Relaxed structures: amorphous Si37Sb20Te43

A learned potential made each cell by melting and quenching, and DFT then relaxed it at 0 K.

A cell of the glass, with its volume free (20 Sb, 37 Si and 43 Te atoms), relaxed in r2SCAN+rVV10:
100
Lattice="14.8033 0 0 0 14.8033 0 0 0 14.8033" pbc="T T T"
Sb 11.468 8.062 0.364
Si 1.569 5.176 0.627
Te 11.743 1.366 0.668
Sb 3.329 1.691 0.716
Te 1.094 7.649 0.692
Te 14.315 3.784 0.999
Te 5.964 8.511 1.53
Si 7.817 6.885 1.663
Te 3.581 4.326 1.867
Sb 13.529 6.876 2.032
Sb 0.796 1.356 2.096
Te 8.873 0.27 2.43
Si 9.854 7.827 2.405
Si 11.341 0.045 2.79
Te 12.432 12.583 2.842
Te 7.379 4.894 3.105
Te 5.408 11.834 3.065
Te 1.727 13.253 3.344
Te 9.237 10.086 3.372
Te 5.635 1.34 3.543
Te 11.424 4.464 3.53
Te 3.575 7.989 3.894
Te 13.723 8.962 3.923
Si 10.457 6.677 4.359
Si 5.345 9.71 4.477
Si 7.809 0.815 4.634
Sb 0.738 5.559 4.746
Si 7.546 8.918 4.905
Sb 14.354 13.268 4.941
Te 12.125 0.804 5.085
Si 5.22 12.96 5.345
Sb 8.069 6.367 5.426
Si 12.248 7.671 5.544
Sb 3.659 0.285 5.557
Si 11.096 3.094 5.622
Te 4.794 4.216 5.729
Si 2.346 7.24 5.981
Sb 1.872 3.26 6.087
Te 8.677 2.678 6.21
Te 7.552 13.636 6.189
Sb 10.417 11.332 6.253
Si 13.608 5.942 6.443
Te 4.506 10.927 6.68
Si 11.994 9.45 7.065
Te 14.156 10.83 7.065
Sb 8.011 10.085 7.236
Si 12.502 4.067 7.338
Si 3.797 5.914 7.311
Sb 5.266 1.777 7.584
Te 14.222 2.047 7.553
Te 1.852 13.756 7.618
Sb 1.301 8.832 7.833
Si 2.502 4.353 8.405
Si 14.471 6.886 8.376
Te 9.115 7.833 8.597
Te 5.101 7.446 8.85
Te 10.248 12.514 8.913
Si 1.447 1.006 8.989
Si 11.329 8.873 9.232
Si 3.354 2.382 9.278
Te 11.3 4.864 9.434
Te 5.794 14.173 9.39
Te 9.66 1.18 9.707
Si 1.187 5.708 9.701
Si 12.665 7.045 9.841
Te 13.08 14.078 9.96
Te 7.056 4.385 10.24
Sb 2.774 7.764 10.41
Sb 4.034 12.178 10.412
Si 11.228 10.826 10.542
Te 7.512 11.168 10.755
Si 0.496 0.026 10.87
Si 7.919 2.11 11.063
Te 0.584 10.781 11.186
Si 13.154 11.971 11.336
Si 1.791 12.992 11.445
Si 5.977 0.786 11.49
Si 4.089 2.23 11.537
Te 13.436 3.101 11.621
Si 0.191 5.112 11.73
Si 5.441 4.058 12.13
Te 13.68 7.247 12.163
Si 9.569 11.08 12.222
Sb 6.455 9.092 12.39
Si 0.291 1.482 12.667
Te 4.01 6.131 12.71
Si 4.604 12.599 12.917
Si 2.392 2.393 13.174
Si 1.948 4.686 13.226
Te 8.878 2.34 13.378
Te 6.498 14.166 13.537
Te 10.289 13.167 13.585
Te 4.366 10.312 13.86
Sb 12.893 12.204 13.928
Te 2.369 13.431 13.914
Sb 7.985 6.191 13.979
Te 8.566 9.732 14.14
Te 10.708 5.49 14.192
Sb 6.64 3.641 14.473
Sb 14.127 0.107 14.699

A cell of the glass, with its volume free (20 Sb, 37 Si and 43 Te atoms), relaxed in r2SCAN+rVV10:
100
Lattice="14.8465 0 0 0 14.8465 0 0 0 14.8465" pbc="T T T"
Sb 1.187 10.646 0.002
Sb 10.774 0.654 0.204
Te 3.359 7.88 0.158
Si 3.17 0.834 0.424
Sb 5.383 9.831 0.664
Si 4.74 2.459 0.98
Si 3.475 11.63 1.009
Te 10.144 4.215 1.071
Te 8.986 8.245 1.077
Te 13.198 1.733 1.195
Te 3.082 4.297 1.232
Sb 12.23 9.399 1.29
Te 10.988 13 1.479
Te 13.943 5.49 1.739
Si 10.168 6.392 2.299
Sb 13.731 13.274 2.251
Si 12.242 3.739 2.443
Te 1.765 0.509 2.47
Si 12.356 7.208 2.673
Te 14.565 10.467 2.713
Si 5.568 1.574 3.028
Si 4.068 12.456 3.133
Te 8.054 1.103 3.23
Sb 9.906 9.985 3.175
Te 6.538 12.039 3.253
Sb 6.063 9.236 3.424
Sb 1.709 7.56 3.533
Si 3.983 14.719 3.572
Te 6.616 5.924 4.006
Sb 3.373 4.836 4.072
Si 9.14 6.105 4.356
Si 3.653 9.011 4.546
Te 1.02 3.416 4.738
Si 11.943 3.689 4.867
Si 4.697 2.589 4.962
Si 12.468 7.5 4.993
Te 2.726 11.376 4.956
Te 11.197 14.727 5.177
Si 8.415 2.253 5.486
Si 9.775 4.167 5.526
Sb 10.028 8.28 5.526
Te 0.322 13.999 5.718
Te 3.907 0.394 6.012
Sb 13.33 1.718 6.036
Sb 14.149 9.222 6.033
Si 12.914 5.46 6.062
Si 1.159 7.388 6.102
Sb 12.037 12.192 6.217
Si 6.452 3.08 6.399
Si 0.348 5.163 6.404
Si 6.371 5.377 6.494
Si 3.316 8.137 6.729
Si 9.312 0.491 6.844
Te 7.647 13.506 6.827
Te 3.952 5.673 7.153
Sb 9.522 11.533 7.586
Si 14.066 13.062 7.738
Si 9.791 4.945 7.783
Te 7.263 8.788 7.998
Si 12.049 5.476 8.257
Te 12.558 9.388 8.459
Te 1.143 11.532 8.5
Si 12.521 1.676 8.613
Te 0.738 3.971 8.645
Sb 7.609 6.124 8.629
Te 3.696 9.435 8.805
Si 10.264 1.101 8.94
Te 6.611 2.42 8.853
Si 9.115 3.126 9.103
Si 13.169 3.785 9.417
Sb 0.795 7.508 9.473
Si 12.975 7.175 9.607
Te 14.06 14.778 9.619
Te 10.604 12.707 9.878
Te 4.162 0.223 10.448
Si 7.152 9.259 10.495
Si 0.492 9.979 10.463
Te 6.407 11.658 10.477
Sb 9.733 9.268 11.098
Si 9.934 0.99 11.305
Si 8.603 12.473 11.471
Te 9.381 3.449 11.573
Sb 4.025 2.77 11.775
Te 1.938 6.257 11.782
Te 13.225 4.289 11.926
Si 12.43 6.743 11.857
Te 13.367 10.431 12.017
Te 2.611 10.505 11.988
Te 5.985 7.623 12.055
Sb 2.242 13.904 12.097
Te 7.883 14.735 12.282
Te 9.922 6.838 12.426
Te 11.992 0.107 12.544
Si 3.522 8.099 12.5
Te 9.396 10.991 13.324
Te 1.782 1.857 13.386
Sb 13.923 8.122 13.51
Te 6.113 2.851 13.754
Te 4.26 13.531 14.221
Te 14.783 13.229 14.431

A cell of the glass, with its volume free (20 Sb, 37 Si and 43 Te atoms), relaxed in r2SCAN+rVV10:
100
Lattice="14.7599 0 0 0 14.7599 0 0 0 14.7599" pbc="T T T"
Te 13.649 13.073 0.582
Te 5.892 1.182 0.783
Te 8.625 9.4 0.803
Si 11.077 10.012 0.884
Si 11.258 12.361 0.903
Sb 3.517 5.335 0.992
Sb 3.251 10.14 1.055
Te 14.077 4.507 1.358
Si 7.126 3.269 1.539
Te 1.847 0.882 1.885
Si 3.271 7.707 2.107
Si 10.717 1.162 2.349
Si 1.496 4.779 2.634
Si 5.484 4.554 2.658
Te 5.514 10.51 2.778
Si 10.531 13.592 2.782
Si 9.005 2.733 2.911
Te 10.312 4.93 2.945
Te 12.173 8.897 2.872
Te 1.192 11.051 2.992
Te 8.028 13.378 3.135
Si 12.669 4.084 3.449
Sb 6.977 6.572 3.482
Si 2.201 2.711 3.631
Te 1.229 7.212 3.565
Si 4.973 8.197 3.604
Te 12.594 1.625 3.961
Sb 1.542 13.66 4.016
Si 4.415 3.228 4.287
Si 11.12 10.316 4.711
Si 11.538 12.668 4.718
Sb 5.826 1.025 4.834
Te 8.684 9.76 4.948
Te 8.222 2.462 5.298
Sb 13.208 5.781 5.357
Te 13.867 13.137 5.547
Te 4.34 12.306 5.608
Te 1.16 1.877 5.75
Sb 7.934 12.404 5.824
Sb 3.698 8.005 5.892
Sb 6.863 5.751 6.242
Sb 0.997 4.721 6.302
Te 4.133 4.797 6.257
Sb 2.265 10.471 6.368
Te 12.447 9.503 6.714
Te 10.325 13.482 6.765
Te 0.809 7.633 7.293
Sb 6.094 8.331 7.388
Sb 11.809 4.412 7.468
Te 6.013 0.607 7.665
Te 9.685 6.314 7.671
Si 4.404 13.423 7.871
Si 10.787 8.479 8.342
Si 1.055 3.854 8.743
Te 8.799 9.997 8.677
Si 3.253 10.332 8.842
Te 14.07 2.033 8.87
Te 2.175 14.115 8.89
Te 3.346 3.032 9.262
Te 14.181 11.324 9.335
Te 5.427 11.563 9.303
Si 12.753 5.528 9.689
Sb 9.978 2.68 9.837
Te 5.192 7.006 9.751
Si 1.062 7.631 9.803
Si 1.843 11.833 9.9
Si 0.309 5.475 10.203
Si 12.105 7.764 10.156
Si 3.189 8.459 10.234
Sb 8.168 13.552 10.191
Te 7.573 3.978 10.344
Si 14.077 9.046 10.526
Te 12.141 14.47 10.561
Si 9.862 0.48 11.199
Si 11.829 3.983 11.222
Sb 8.401 10.682 11.497
Sb 13.623 2.045 11.682
Si 2.861 2.843 11.75
Te 5.968 14.334 11.83
Te 8.486 7.702 11.955
Sb 11.084 11.452 12.015
Si 10.953 7.616 12.23
Te 0.888 4.415 12.425
Si 3.04 9.184 12.471
Te 2.486 11.795 12.451
Sb 14.305 12.309 12.638
Si 6.966 3.324 12.673
Te 4.683 4.369 12.657
Si 14.047 9.67 12.798
Te 2.488 0.758 12.897
Te 11.694 5.435 13.297
Si 7.226 1.097 13.402
Si 9.491 0.372 13.489
Si 11.834 9.4 13.51
Te 5.113 8.698 13.673
Te 1.075 8.233 13.854
Si 9.82 12.825 13.897
Sb 7.526 11.661 14.343
Te 8.009 4.781 14.458
Te 11.243 1.769 14.679

A cell of the glass, with its volume free (20 Sb, 37 Si and 43 Te atoms), relaxed in r2SCAN+rVV10:
100
Lattice="14.7485 0 0 0 14.7485 0 0 0 14.7485" pbc="T T T"
Te 2.848 12.324 0.059
Sb 9.904 10.16 0.303
Te 12.598 11.045 0.27
Si 11.353 1.635 0.625
Si 13.793 8.847 0.573
Te 6.866 7.678 0.838
Si 2.93 9.885 0.767
Si 7.911 14.704 0.798
Te 7.835 2.498 0.938
Sb 6.822 10.67 1.041
Te 10.292 7.407 1.155
Te 10.351 14.094 1.259
Sb 13.584 4.952 1.589
Si 0.944 9.426 1.824
Te 1.072 0.219 2.128
Si 12.624 7.455 2.065
Sb 2.536 2.886 2.437
Te 6.455 13.497 2.382
Te 4.89 5.078 2.63
Te 11.594 3.066 2.712
Te 1.311 7.17 2.893
Te 4.396 9.922 2.88
Te 0.274 11.305 3.401
Te 9.007 10.345 3.5
Sb 9.021 4.962 3.563
Sb 2.436 13.107 3.828
Sb 3.829 7.376 4.142
Sb 12.44 13.318 4.22
Te 4.458 1.341 4.276
Te 1.046 3.926 4.439
Te 12.919 8.443 4.389
Sb 14.145 1.01 4.573
Te 7.675 2.728 4.688
Si 5.376 3.709 4.744
Sb 9.829 14.497 4.788
Te 7.251 6.843 4.947
Si 10.586 9.16 5.023
Sb 8.478 12.144 5.717
Te 10.743 5.23 5.816
Si 1.225 14.37 5.869
Si 9.439 7.381 6.059
Si 3.166 0.83 6.407
Sb 1.374 9.751 6.404
Te 5.3 9.778 6.552
Si 10.645 10.896 6.566
Si 12.478 12.33 6.585
Te 4.372 4.747 6.834
Te 12.52 1.584 7.03
Te 4.829 13.881 7.29
Te 0.843 7.176 7.439
Te 9.265 14.503 7.684
Si 3.187 2.708 7.839
Si 0.966 13.353 7.987
Si 11.716 14.067 7.982
Si 3.327 10.35 8.097
Sb 14.273 11.19 8.097
Te 0.895 3.756 8.231
Si 8.991 8.064 8.245
Si 6.757 8.965 8.503
Si 3.111 12.64 8.687
Te 10.762 9.774 8.814
Te 7.97 4.375 9.018
Si 13.952 2.089 9.065
Te 12.007 5.745 9.495
Te 6.91 11.27 9.576
Si 9.471 6.27 9.697
Si 14.737 14.712 9.695
Sb 5.315 7.216 9.755
Te 4.719 2.568 9.864
Si 1.267 7.67 9.881
Si 3.292 8.894 9.939
Te 12.442 13.799 10.411
Sb 12.002 3.068 10.532
Si 3.498 13.386 10.907
Si 5.045 0.382 11.104
Sb 13.895 8.695 11.107
Te 1.839 5.567 11.174
Te 7.541 14.624 11.159
Te 1.519 0.091 11.701
Si 6.714 8.077 11.778
Sb 7.577 4.196 11.859
Si 7.441 10.347 11.864
Si 2.974 9.863 12.02
Te 0.638 10.885 12.033
Sb 8.92 6.735 12.211
Te 9.951 10.423 12.258
Sb 14.17 3.475 12.48
Si 4.065 11.824 12.627
Te 5.133 4.872 13.108
Si 14.192 7.475 13.432
Si 6.267 11.693 13.402
Si 1.635 6.659 13.491
Si 6.849 14.003 13.545
Te 4.746 0.72 13.624
Si 5.447 7.338 13.581
Te 9.739 2.552 13.663
Sb 12.479 5.479 13.676
Si 3.305 8.318 13.764
Te 13.537 1.236 14.222
Te 1.838 4.397 14.624

A cell of the glass, with its volume free (20 Sb, 37 Si and 43 Te atoms), relaxed in r2SCAN+rVV10:
100
Lattice="14.7568 0 0 0 14.7568 0 0 0 14.7568" pbc="T T T"
Te 7.483 0.528 0.126
Sb 12.396 0.737 0.431
Te 5.932 7.937 0.528
Te 13.193 10.08 0.585
Si 10.685 9.9 0.823
Si 9.757 12.081 0.754
Te 14.575 3.652 1.124
Sb 8.947 6.029 1.194
Te 2.667 10.275 1.397
Si 4.253 13.569 1.625
Te 3.029 5.66 1.853
Te 10.775 4.047 1.996
Si 6.049 0.224 2.201
Sb 12.915 5.833 2.157
Te 2.32 0.11 2.623
Sb 4.233 2.205 2.564
Sb 6.92 10.987 2.712
Si 4.362 11.488 2.665
Te 9.958 13.513 2.88
Te 10.445 8.676 3.007
Te 5.575 5.323 3.097
Si 7.475 13.516 3.447
Te 14.731 8.489 3.986
Sb 12.62 10.555 3.963
Sb 3.098 8.348 4.384
Te 0.557 12.234 4.475
Te 11.922 1.465 4.572
Sb 1.035 4.357 4.986
Te 7.825 3.633 5.081
Te 6.176 8.243 5.151
Sb 4.302 12.165 5.227
Te 13.073 5.581 5.282
Te 3.814 2.374 5.437
Sb 0.16 0.294 5.53
Si 5.362 4.328 5.464
Te 6.976 14.199 5.907
Sb 6.9 11.019 6.006
Si 12.522 3.241 6.127
Si 2.362 6.42 6.087
Si 3.086 10.143 6.313
Si 14.481 9.086 6.448
Te 12.072 9.732 6.641
Si 0.975 11.046 6.718
Te 9.47 7.084 7.001
Si 4.358 5.689 7.149
Si 8.92 4.618 7.158
Te 0.053 2.928 7.272
Te 2.373 14.59 7.393
Si 5.657 7.583 7.541
Te 13.247 14.04 7.54
Te 0.628 7.146 7.884
Sb 8.928 14.727 8.023
Te 10.927 3.433 8.098
Si 4.276 9.332 8.176
Si 0.692 12.934 8.158
Te 10.155 12.213 8.346
Si 6 10.854 8.471
Si 7.713 7.655 8.734
Te 7.138 3.976 8.815
Te 3.351 4.529 9.197
Te 4.92 12.956 9.293
Te 0.858 9.719 9.781
Si 6.988 14.242 9.848
Si 7.523 9.752 9.865
Te 11.432 8.35 10.023
Si 3.183 8.749 10.162
Si 7.629 5.939 10.333
Si 9.225 11.25 10.515
Te 0.984 12.54 10.628
Si 3.567 6.481 10.839
Te 12.274 1.294 11.004
Te 5.757 1.426 11.041
Sb 0.225 0.897 11.406
Sb 9.988 5.432 11.36
Si 5.818 6.695 11.617
Te 0.381 4.16 11.722
Sb 13.928 8.001 11.817
Si 6.336 9.006 11.768
Si 10.785 10 11.798
Te 8.257 13.229 11.751
Te 4.065 10.047 12.119
Sb 9.204 2.928 12.566
Sb 13.183 10.779 12.612
Si 2.231 5.81 12.724
Si 11.764 2.439 13.252
Si 5.384 0.675 13.429
Si 9.747 8.919 13.638
Si 13.415 4.11 13.655
Si 10.098 6.626 13.673
Si 5.898 5.858 13.804
Si 7.463 9.337 13.788
Te 3.934 13.394 13.838
Te 11.121 13.353 13.774
Sb 12.64 6.549 14.027
Te 1.285 7.711 13.985
Te 0.203 0.219 14.116
Te 3.548 2.355 14.084
Si 3.788 4.914 14.27
Sb 7.461 3.936 14.712
Sb 7.249 11.794 14.727

A cell of the glass, with its volume free (20 Sb, 37 Si and 43 Te atoms), relaxed in r2SCAN+rVV10:
100
Lattice="14.7166 0 0 0 14.7166 0 0 0 14.7166" pbc="T T T"
Sb 10.849 0.406 0.237
Te 8.085 4.566 0.21
Sb 6.802 14.196 0.2
Si 1.776 5.579 0.332
Sb 0.507 3.265 0.407
Te 13.621 14.644 0.559
Te 3.185 10.099 0.932
Si 7.982 11.998 1.03
Si 6.698 8.234 1.147
Si 10.311 12.641 1.087
Te 4.043 5.425 1.45
Sb 11.612 8.986 1.481
Te 3.05 14.215 1.476
Te 0.353 7.095 1.763
Sb 13.663 10.953 1.921
Sb 8.665 6.716 2.054
Te 11.129 4.336 2.316
Si 5.244 9.584 2.327
Si 5.391 14.626 2.392
Te 1.945 2.518 2.762
Sb 10.611 1.67 2.902
Si 6.791 11.265 2.891
Te 5.88 2.302 3.089
Sb 14.014 3.679 3.299
Te 11.57 12.369 3.282
Te 0.941 10.074 3.86
Sb 13.231 0.974 4.079
Te 8.469 9.821 4.107
Si 6.04 13.095 4.074
Te 4.394 8.371 4.35
Te 7.792 5.953 4.743
Sb 14.457 5.947 5.107
Te 8.167 13.963 5.09
Si 6.763 8.221 5.172
Sb 7.179 1.861 5.519
Te 4.113 12.256 5.456
Te 2.851 0.941 5.914
Te 11.913 10.434 6.246
Te 11.469 0.455 6.328
Te 2.186 5.114 6.349
Te 12.326 4.618 6.422
Te 0.101 12.875 6.445
Sb 0.3 10.078 6.55
Si 5.123 1.255 7.103
Si 1.559 2.775 7.161
Te 10.52 8.264 7.294
Si 4.923 10.793 7.378
Te 6.728 8.98 7.6
Si 14.01 3.222 7.669
Te 2.854 9.498 7.842
Sb 4.717 3.633 8.236
Sb 9.124 11.864 8.245
Si 12.52 1.558 8.33
Te 14.493 7.125 8.522
Si 11.757 11.663 8.504
Si 6.048 14.494 8.698
Si 13.83 12.801 8.753
Sb 8.683 14.666 8.803
Si 5.183 12.375 9.146
Si 12.141 7.838 9.18
Si 2.569 2.588 9.306
Te 8.729 5.912 9.311
Te 2.721 13.088 9.264
Te 10.648 2.868 9.378
Si 14.306 4.749 9.444
Te 4.632 6.581 9.762
Si 13.454 0.083 9.866
Sb 0.446 10.948 10.204
Te 6.359 3.157 10.538
Te 12.271 10.054 10.48
Si 2.566 0.554 10.602
Si 12.248 4.449 10.568
Si 10.912 6.374 10.568
Si 1.461 4.115 10.718
Te 8.671 10.636 10.716
Si 5.992 0.653 10.893
Sb 7.26 7.306 11.335
Si 0.381 0.708 11.439
Si 3.149 5.537 11.508
Te 4.102 9.658 11.497
Sb 6.13 11.687 11.525
Te 11.882 13.77 11.607
Te 8.275 14.647 11.64
Si 4.169 0.445 12.332
Si 0.419 2.834 12.411
Si 4.858 4.18 12.428
Te 14.459 7.616 12.392
Te 10.169 7.457 12.656
Te 12.702 3.524 12.854
Si 14.086 13.881 12.894
Te 0.626 11.712 12.963
Si 2.06 6.909 13.13
Si 6.525 5.619 13.23
Si 3.685 8.521 13.712
Sb 4.342 13.004 13.884
Te 4.197 2.336 14.016
Te 11.4 10.989 14.196
Te 7.745 9.917 14.254
Si 5.248 7.014 14.563
Sb 12.867 6.753 14.693
